Relaxed structures: Fm-3m MgSe(100) on P41212 MgAs4(101)

6 cells of MgSe(100) on 1 of MgAs4(101), with [001] along [010]; the film is strained by +2.4% and −0.9% in the plane and −0.2% along its normal. The learned potential PET-MAD placed the film on the substrate, for up to three pairs of terminations. DFT then relaxed up to 6 Å on each side of the interface, with the rest of the substrate held and the rest of the film rigid, and the same atoms of each slab alone.

The interface (80 As, 62 Mg and 42 Se atoms), relaxed in r2SCAN+rVV10:
184
Lattice="5.4005 0 0 0 16.7407 0 0 0 57.6" pbc="T T F"
As 3.872 11.186 7.038
As 1.795 9.969 7.631
Mg 3.457 13.554 7.897
As 3.459 7.028 7.986
As 4.967 15.616 8.099
As 3.13 0.375 8.712
Mg 1.839 5.092 8.692
As 0.054 11.122 8.983
As 4.634 2.116 9.472
As 1.461 13.088 9.527
As 5.028 6.156 9.604
As 2.585 8.676 9.552
As 2.719 3.311 10.265
As 0.229 14.995 10.355
As 0.662 7.936 10.876
As 2.185 16.362 10.884
Mg 4.372 10.046 11.243
As 3.651 5.218 11.431
As 2.756 12.34 11.47
Mg 0.918 1.871 11.646
Mg 3.713 14.766 12.454
As 0.124 4.321 12.606
As 0.946 11.466 12.836
Mg 1.634 6.549 13.004
As 4.862 0.358 13.257
As 3.238 8.728 13.257
As 3.061 1.871 13.871
As 5.277 13.215 14.143
As 2.34 10.503 14.636
As 1.754 14.674 14.595
As 4.455 3.734 14.709
As 5.04 7.905 14.668
As 2.577 5.192 15.161
As 0.361 16.536 15.433
As 2.162 1.309 16.047
As 0.538 9.679 16.047
Mg 4.334 11.858 16.3
As 3.646 6.942 16.468
As 2.824 14.087 16.698
Mg 1.066 3.671 16.838
Mg 3.766 16.479 17.578
As 0.124 6.063 17.718
As 0.946 13.208 17.948
Mg 1.634 8.292 18.116
As 4.862 2.1 18.369
As 3.238 10.47 18.369
As 3.061 3.614 18.983
As 5.277 14.957 19.255
As 2.34 12.245 19.748
As 1.754 16.416 19.707
As 4.455 5.476 19.821
As 5.04 9.647 19.779
As 2.577 6.935 20.273
As 0.361 1.537 20.545
As 2.162 3.051 21.159
As 0.538 11.422 21.159
Mg 4.334 13.6 21.412
As 3.646 8.684 21.58
As 2.824 15.829 21.81
Mg 1.066 5.413 21.95
Mg 3.766 1.48 22.69
As 0.124 7.805 22.829
As 0.946 14.95 23.059
Mg 1.634 10.034 23.227
As 4.862 3.843 23.481
As 3.238 12.213 23.481
As 3.061 5.356 24.095
As 5.277 16.699 24.366
As 1.754 1.417 24.819
As 4.455 7.218 24.933
As 5.04 11.389 24.891
As 2.34 13.987 24.86
As 2.577 8.677 25.385
As 0.361 3.28 25.657
As 2.162 4.793 26.271
As 0.538 13.164 26.271
Mg 4.334 15.342 26.524
As 3.646 10.426 26.692
As 2.841 0.838 26.918
Mg 1.092 7.092 27.089
As 0.143 9.515 27.893
Mg 3.613 3.272 27.977
As 0.918 -0.001 28.134
Mg 1.607 11.782 28.276
As 3.087 14.039 28.561
As 5.093 5.436 28.826
As 0.03 1.863 29.35
As 3.255 6.938 29.272
As 4.89 13.2 29.918
As 4.506 8.933 29.998
As 2.186 15.752 30
As 2.056 2.871 30.255
As 2.556 10.335 30.339
As 0.685 4.767 31.01
Mg 4.286 0.479 31.217
As 0.327 14.952 31.343
As 2.444 6.382 31.466
As 3.569 12.064 31.65
Mg 1.155 8.596 31.884
As 0.288 11.175 32.372
Se 5.27 1.334 33.763
Mg 5.346 4.139 33.814
Se 5.393 6.929 34.129
Mg 0.079 15.331 34.08
Se 2.763 15.357 34.124
Se 2.652 4.039 34.199
Mg 2.729 6.754 34.232
Mg 2.7 12.623 34.244
Mg 2.592 1.38 34.279
Se 2.597 9.646 34.254
Se 0.028 12.581 34.396
Mg 5.194 9.551 34.471
Mg 2.698 15.25 36.833
Se 2.632 1.27 36.913
Mg 5.325 1.306 36.89
Se 5.354 4.032 36.86
Mg 2.654 4.074 36.859
Mg 5.376 6.784 36.877
Se 2.671 6.853 36.933
Mg 2.622 9.625 36.912
Se 2.69 12.458 36.944
Se 5.396 15.256 36.861
Se 5.335 9.64 37.023
Mg 5.388 12.392 37.045
Mg 2.663 1.278 39.644
Se 5.363 1.278 39.644
Se 2.663 4.069 39.644
Mg 5.363 4.069 39.644
Mg 2.663 6.859 39.644
Se 5.363 6.859 39.644
Se 2.663 9.649 39.644
Mg 5.363 9.649 39.644
Mg 2.663 12.439 39.644
Se 5.363 12.439 39.644
Se 2.663 15.229 39.644
Mg 5.363 15.229 39.644
Se 2.663 1.278 42.365
Mg 5.363 1.278 42.365
Mg 2.663 4.069 42.365
Se 5.363 4.069 42.365
Se 2.663 6.859 42.365
Mg 5.363 6.859 42.365
Mg 2.663 9.649 42.365
Se 5.363 9.649 42.365
Se 2.663 12.439 42.365
Mg 5.363 12.439 42.365
Mg 2.663 15.229 42.365
Se 5.363 15.229 42.365
Mg 2.663 1.278 45.086
Se 5.363 1.278 45.086
Se 2.663 4.069 45.086
Mg 5.363 4.069 45.086
Mg 2.663 6.859 45.086
Se 5.363 6.859 45.086
Se 2.663 9.649 45.086
Mg 5.363 9.649 45.086
Mg 2.663 12.439 45.086
Se 5.363 12.439 45.086
Se 2.663 15.229 45.086
Mg 5.363 15.229 45.086
Se 2.663 1.275 47.764
Se 5.363 4.065 47.764
Se 2.663 6.855 47.764
Se 5.363 9.645 47.764
Se 2.663 12.435 47.764
Se 5.363 15.225 47.764
Mg 5.365 1.282 47.867
Mg 2.665 4.072 47.867
Mg 5.365 6.862 47.867
Mg 2.665 9.652 47.867
Mg 5.365 12.442 47.867
Mg 2.665 15.232 47.867
Mg 2.659 1.283 50.388
Mg 5.359 4.073 50.388
Mg 2.659 6.863 50.388
Mg 5.359 9.653 50.388
Mg 2.659 12.443 50.388
Mg 5.359 15.233 50.388
Se 5.358 1.277 50.596
Se 2.658 4.067 50.596
Se 5.358 6.857 50.596
Se 2.658 9.647 50.596
Se 5.358 12.438 50.596
Se 2.658 15.228 50.596

The strained slab of Fm-3m MgSe(100) alone (42 Mg and 42 Se atoms), relaxed in r2SCAN+rVV10:
84
Lattice="5.4005 0 0 0 16.7407 0 0 0 30.24" pbc="T T F"
Se 5.337 1.261 6.871
Se 2.635 4.052 6.871
Se 5.334 6.842 6.871
Se 2.632 9.632 6.871
Se 5.333 12.422 6.871
Se 2.635 15.212 6.871
Mg 2.636 1.264 7.102
Mg 5.335 4.054 7.102
Mg 2.633 6.844 7.102
Mg 5.332 9.634 7.101
Mg 2.633 12.424 7.102
Mg 5.335 15.214 7.102
Mg 5.336 1.262 9.618
Mg 2.635 4.052 9.618
Mg 5.333 6.843 9.618
Mg 2.633 9.633 9.618
Mg 5.334 12.423 9.618
Mg 2.635 15.213 9.618
Se 2.636 1.261 9.71
Se 5.335 4.051 9.71
Se 2.633 6.841 9.71
Se 5.333 9.631 9.71
Se 2.634 12.421 9.71
Se 5.335 15.212 9.71
Mg 2.634 1.261 12.4
Se 5.334 1.261 12.4
Se 2.634 4.051 12.4
Mg 5.334 4.051 12.4
Mg 2.634 6.841 12.4
Se 5.334 6.841 12.4
Se 2.634 9.631 12.4
Mg 5.334 9.631 12.4
Mg 2.634 12.421 12.4
Se 5.334 12.421 12.4
Se 2.634 15.212 12.4
Mg 5.334 15.212 12.4
Se 2.634 1.261 15.121
Mg 5.334 1.261 15.121
Mg 2.634 4.051 15.121
Se 5.334 4.051 15.121
Se 2.634 6.841 15.121
Mg 5.334 6.841 15.121
Mg 2.634 9.631 15.121
Se 5.334 9.631 15.121
Se 2.634 12.421 15.121
Mg 5.334 12.421 15.121
Mg 2.634 15.212 15.121
Se 5.334 15.212 15.121
Mg 2.634 1.261 17.842
Se 5.334 1.261 17.842
Se 2.634 4.051 17.842
Mg 5.334 4.051 17.842
Mg 2.634 6.841 17.842
Se 5.334 6.841 17.842
Se 2.634 9.631 17.842
Mg 5.334 9.631 17.842
Mg 2.634 12.421 17.842
Se 5.334 12.421 17.842
Se 2.634 15.212 17.842
Mg 5.334 15.212 17.842
Se 2.634 1.257 20.52
Se 5.334 4.047 20.52
Se 2.634 6.837 20.52
Se 5.334 9.628 20.52
Se 2.634 12.418 20.52
Se 5.334 15.208 20.52
Mg 5.336 1.265 20.624
Mg 2.636 4.055 20.624
Mg 5.336 6.845 20.624
Mg 2.636 9.635 20.624
Mg 5.336 12.425 20.624
Mg 2.636 15.215 20.624
Mg 2.63 1.265 23.144
Mg 5.33 4.056 23.144
Mg 2.63 6.846 23.144
Mg 5.33 9.636 23.144
Mg 2.63 12.426 23.144
Mg 5.33 15.216 23.144
Se 5.329 1.26 23.353
Se 2.629 4.05 23.353
Se 5.329 6.84 23.353
Se 2.629 9.63 23.353
Se 5.329 12.42 23.353
Se 2.629 15.21 23.353

The interface (80 As, 62 Mg and 42 Se atoms), relaxed in r2SCAN+rVV10:
184
Lattice="5.4005 0 0 0 16.7407 0 0 0 57.6" pbc="T T F"
As 5.225 2.978 7.089
Mg 0.984 0.729 7.374
As 3.163 6.896 7.821
As 4.896 15.334 7.875
Mg 1.516 4.723 8.105
As 0.354 9.462 8.289
As 3.266 0.215 8.642
As 5.265 11.658 8.772
As 1.867 12.971 9.215
As 4.599 2.192 9.318
As 4.891 6.103 9.331
As 2.426 8.657 9.332
As 2.619 3.394 10.048
As 0.437 14.798 10.061
As 0.49 7.893 10.641
As 2.222 16.315 10.745
Mg 4.312 10.128 10.966
As 3.618 5.212 11.237
As 2.816 12.314 11.346
Mg 1.041 1.891 11.539
Mg 3.815 14.707 12.209
As 0.124 4.321 12.397
As 0.946 11.466 12.627
Mg 1.634 6.549 12.796
As 4.862 0.358 13.049
As 3.238 8.728 13.049
As 3.061 1.871 13.663
As 5.277 13.215 13.934
As 2.34 10.503 14.428
As 1.754 14.674 14.387
As 4.455 3.734 14.501
As 5.04 7.905 14.459
As 2.577 5.192 14.953
As 0.361 16.536 15.225
As 2.162 1.309 15.839
As 0.538 9.679 15.839
Mg 4.334 11.858 16.092
As 3.646 6.942 16.26
As 2.824 14.087 16.49
Mg 1.066 3.671 16.629
Mg 3.766 16.479 17.37
As 0.124 6.063 17.509
As 0.946 13.208 17.739
Mg 1.634 8.292 17.907
As 4.862 2.1 18.16
As 3.238 10.47 18.161
As 3.061 3.614 18.775
As 5.277 14.957 19.046
As 2.34 12.245 19.54
As 1.754 16.416 19.498
As 4.455 5.476 19.612
As 5.04 9.647 19.571
As 2.577 6.935 20.065
As 0.361 1.537 20.336
As 2.162 3.051 20.951
As 0.538 11.422 20.95
Mg 4.334 13.6 21.204
As 3.646 8.684 21.372
As 2.824 15.829 21.602
Mg 1.066 5.413 21.741
Mg 3.766 1.48 22.482
As 0.124 7.805 22.621
As 0.946 14.95 22.851
Mg 1.634 10.034 23.019
As 4.862 3.843 23.272
As 3.238 12.213 23.272
As 3.061 5.356 23.886
As 5.277 16.699 24.158
As 1.754 1.417 24.61
As 4.455 7.218 24.724
As 5.04 11.389 24.683
As 2.34 13.987 24.652
As 2.577 8.677 25.177
As 0.361 3.28 25.448
As 2.162 4.793 26.062
As 0.538 13.164 26.062
Mg 4.334 15.342 26.315
As 3.646 10.426 26.484
As 2.846 0.82 26.677
Mg 1.077 7.159 26.883
Mg 3.736 3.2 27.608
As 0.098 9.562 27.77
As 0.95 16.671 27.887
Mg 1.643 11.745 28.118
As 3.24 13.912 28.314
As 4.87 5.576 28.448
As 3.104 7.182 28.977
As 5.085 1.586 29.39
As 1.648 2.997 29.661
As 2.254 15.63 29.674
As 4.428 9.059 29.9
As 4.95 13.018 29.854
As 2.385 10.364 30.409
As 0.554 5.064 30.577
As 2.099 6.84 31.149
As 0.624 14.72 31.193
As 3.165 2.34 31.382
As 3.232 12.312 31.397
Mg 4.136 16.623 31.379
Mg 3.643 4.824 31.784
Se 3.227 15.534 33.853
Se 0.368 1.575 33.98
Mg 3.039 1.566 34.126
Se 0.37 7.022 34.132
Se 0.476 12.535 34.13
Mg 3.181 12.546 34.149
Mg 0.538 15.235 34.085
Se 3.153 9.799 34.168
Se 3.146 4.408 34.287
Mg 3.066 7.167 34.29
Mg 0.453 9.797 34.274
Mg 0.468 4.261 34.361
Mg 0.416 1.462 36.745
Se 3.123 1.493 36.829
Mg 0.417 7.069 36.845
Mg 3.154 9.865 36.846
Mg 0.458 12.623 36.818
Se 3.159 12.713 36.836
Se 0.48 15.452 36.77
Mg 3.185 15.477 36.794
Se 0.456 4.253 36.935
Se 3.121 7.073 36.938
Se 0.452 9.846 36.914
Mg 3.162 4.316 36.958
Se 0.447 1.493 39.588
Mg 3.147 1.493 39.588
Mg 0.447 4.283 39.588
Se 3.147 4.283 39.588
Se 0.447 7.073 39.588
Mg 3.147 7.073 39.588
Mg 0.447 9.863 39.588
Se 3.147 9.863 39.588
Se 0.447 12.653 39.588
Mg 3.147 12.653 39.588
Mg 0.447 15.444 39.588
Se 3.147 15.444 39.588
Mg 0.447 1.493 42.309
Se 3.147 1.493 42.309
Se 0.447 4.283 42.309
Mg 3.147 4.283 42.309
Mg 0.447 7.073 42.309
Se 3.147 7.073 42.309
Se 0.447 9.863 42.309
Mg 3.147 9.863 42.309
Mg 0.447 12.653 42.309
Se 3.147 12.653 42.309
Se 0.447 15.444 42.309
Mg 3.147 15.444 42.309
Se 0.447 1.493 45.03
Mg 3.147 1.493 45.03
Mg 0.447 4.283 45.03
Se 3.147 4.283 45.03
Se 0.447 7.073 45.03
Mg 3.147 7.073 45.03
Mg 0.447 9.863 45.03
Se 3.147 9.863 45.03
Se 0.447 12.653 45.03
Mg 3.147 12.653 45.03
Mg 0.447 15.444 45.03
Se 3.147 15.444 45.03
Se 3.147 1.489 47.708
Se 0.447 4.279 47.708
Se 3.147 7.069 47.708
Se 0.447 9.86 47.708
Se 3.147 12.65 47.708
Se 0.447 15.44 47.708
Mg 0.449 1.497 47.811
Mg 3.149 4.287 47.811
Mg 0.449 7.077 47.811
Mg 3.149 9.867 47.811
Mg 0.449 12.657 47.811
Mg 3.149 15.447 47.811
Mg 3.144 1.497 50.332
Mg 0.443 4.288 50.332
Mg 3.144 7.078 50.332
Mg 0.443 9.868 50.332
Mg 3.144 12.658 50.332
Mg 0.443 15.448 50.332
Se 0.442 1.492 50.54
Se 3.142 4.282 50.54
Se 0.442 7.072 50.54
Se 3.142 9.862 50.54
Se 0.442 12.652 50.54
Se 3.142 15.442 50.54

The interface (80 As, 62 Mg and 42 Se atoms), relaxed in r2SCAN+rVV10:
184
Lattice="5.4005 0 0 0 16.7407 0 0 0 60.48" pbc="T T F"
As 2.727 11.037 7.618
Mg 4.22 9.069 8.34
As 1.197 9.936 9.076
Mg 3.658 12.963 9.182
As 3.239 6.933 9.514
As 4.88 15.348 9.487
As 3.118 0.174 10.108
As 5.343 11.444 10.502
As 5.087 6.097 10.883
As 2.398 8.735 10.915
As 4.491 1.956 11.047
As 1.705 12.967 11.011
As 2.69 3.366 11.427
As 0.285 14.821 11.707
As 0.562 7.895 12.261
As 2.109 16.323 12.267
Mg 4.353 10.052 12.563
As 3.65 5.179 12.697
As 2.854 12.335 13.031
Mg 1.023 1.908 13.065
Mg 3.733 14.776 13.813
As 0.124 4.321 13.964
As 0.946 11.466 14.194
Mg 1.634 6.549 14.363
As 4.862 0.358 14.616
As 3.238 8.728 14.616
As 3.061 1.871 15.23
As 5.277 13.215 15.501
As 5.04 7.905 16.026
As 2.34 10.503 15.995
As 1.754 14.674 15.954
As 4.455 3.734 16.068
As 2.577 5.192 16.52
As 0.361 16.536 16.792
As 2.162 1.309 17.406
As 0.538 9.679 17.406
Mg 4.334 11.858 17.659
As 3.646 6.942 17.827
As 2.824 14.087 18.057
Mg 1.066 3.671 18.196
Mg 3.766 16.479 18.937
As 0.124 6.063 19.076
As 0.946 13.208 19.306
Mg 1.634 8.292 19.474
As 4.862 2.1 19.727
As 3.238 10.47 19.728
As 3.061 3.614 20.342
As 5.277 14.957 20.613
As 5.04 9.647 21.138
As 2.34 12.245 21.107
As 1.754 16.416 21.066
As 4.455 5.476 21.179
As 2.577 6.935 21.632
As 0.361 1.537 21.903
As 2.162 3.051 22.517
As 0.538 11.422 22.517
Mg 4.334 13.6 22.771
As 3.646 8.684 22.939
As 2.824 15.829 23.169
Mg 1.066 5.413 23.308
Mg 3.766 1.48 24.049
As 0.124 7.805 24.188
As 0.946 14.95 24.418
Mg 1.634 10.034 24.586
As 4.862 3.843 24.839
As 3.238 12.213 24.839
As 3.061 5.356 25.453
As 5.277 16.699 25.725
As 1.754 1.417 26.177
As 5.04 11.389 26.25
As 2.34 13.987 26.219
As 4.455 7.218 26.291
As 2.577 8.677 26.744
As 0.361 3.28 27.015
As 2.162 4.793 27.629
As 0.538 13.164 27.629
Mg 4.334 15.342 27.882
As 3.646 10.426 28.051
As 2.842 0.847 28.28
Mg 1.051 7.127 28.44
Mg 3.789 3.259 29.137
As 0.145 9.533 29.259
As 0.949 16.712 29.498
Mg 1.594 11.794 29.75
As 3.142 14.002 29.94
As 4.85 5.561 30.034
As 3.02 7.079 30.6
As 5.322 1.647 30.977
As 1.603 3.212 30.978
As 4.458 8.933 31.33
As 4.999 13.242 31.29
As 2.316 15.825 31.323
As 2.58 10.384 31.905
As 0.389 4.935 32.223
As 0.334 15.159 32.611
As 2.31 6.367 32.801
As 3.805 12.104 33.127
Mg 0.953 8.582 33.251
As 0.398 11.043 33.893
Mg 1.512 13.325 33.989
Se 0.697 7.979 36.237
Se 0.724 2.519 36.372
Se 3.414 5.277 36.421
Se 3.431 16.456 36.375
Mg 0.616 10.818 36.496
Se 0.792 13.831 36.491
Mg 3.425 2.515 36.583
Mg 0.712 5.252 36.567
Mg 3.398 8.059 36.584
Se 3.317 10.876 36.551
Mg 0.726 16.556 36.589
Mg 3.516 13.65 36.689
Mg 0.72 2.522 39.131
Mg 3.414 5.287 39.125
Mg 0.707 8.088 39.15
Mg 3.422 16.482 39.115
Se 3.42 2.508 39.22
Se 0.714 5.317 39.219
Se 3.407 8.071 39.205
Se 0.681 10.87 39.207
Mg 3.38 10.868 39.185
Mg 0.761 13.682 39.222
Se 0.723 16.482 39.237
Se 3.454 13.694 39.262
Se 0.716 2.514 41.925
Mg 3.417 2.514 41.925
Mg 0.716 5.304 41.925
Se 3.417 5.304 41.925
Se 0.716 8.094 41.925
Mg 3.417 8.094 41.925
Mg 0.716 10.884 41.925
Se 3.417 10.884 41.925
Se 0.716 13.674 41.925
Mg 3.417 13.674 41.925
Mg 0.716 16.464 41.925
Se 3.417 16.464 41.925
Mg 0.716 2.514 44.646
Se 3.417 2.514 44.646
Se 0.716 5.304 44.646
Mg 3.417 5.304 44.646
Mg 0.716 8.094 44.646
Se 3.417 8.094 44.646
Se 0.716 10.884 44.646
Mg 3.417 10.884 44.646
Mg 0.716 13.674 44.646
Se 3.417 13.674 44.646
Se 0.716 16.464 44.646
Mg 3.417 16.464 44.646
Se 0.716 2.514 47.367
Mg 3.417 2.514 47.367
Mg 0.716 5.304 47.367
Se 3.417 5.304 47.367
Se 0.716 8.094 47.367
Mg 3.417 8.094 47.367
Mg 0.716 10.884 47.367
Se 3.417 10.884 47.367
Se 0.716 13.674 47.367
Mg 3.417 13.674 47.367
Mg 0.716 16.464 47.367
Se 3.417 16.464 47.367
Se 3.417 2.51 50.045
Se 0.717 5.3 50.045
Se 3.417 8.09 50.045
Se 0.717 10.88 50.045
Se 3.417 13.67 50.045
Se 0.717 16.46 50.045
Mg 0.719 2.517 50.148
Mg 3.419 5.307 50.148
Mg 0.719 8.097 50.148
Mg 3.419 10.887 50.148
Mg 0.719 13.678 50.148
Mg 3.419 16.468 50.148
Mg 3.413 2.518 52.669
Mg 0.713 5.308 52.669
Mg 3.413 8.098 52.669
Mg 0.713 10.888 52.669
Mg 3.413 13.678 52.669
Mg 0.713 16.469 52.669
Se 0.712 2.512 52.877
Se 3.412 5.302 52.877
Se 0.712 8.092 52.877
Se 3.412 10.883 52.877
Se 0.712 13.673 52.877
Se 3.412 16.463 52.877
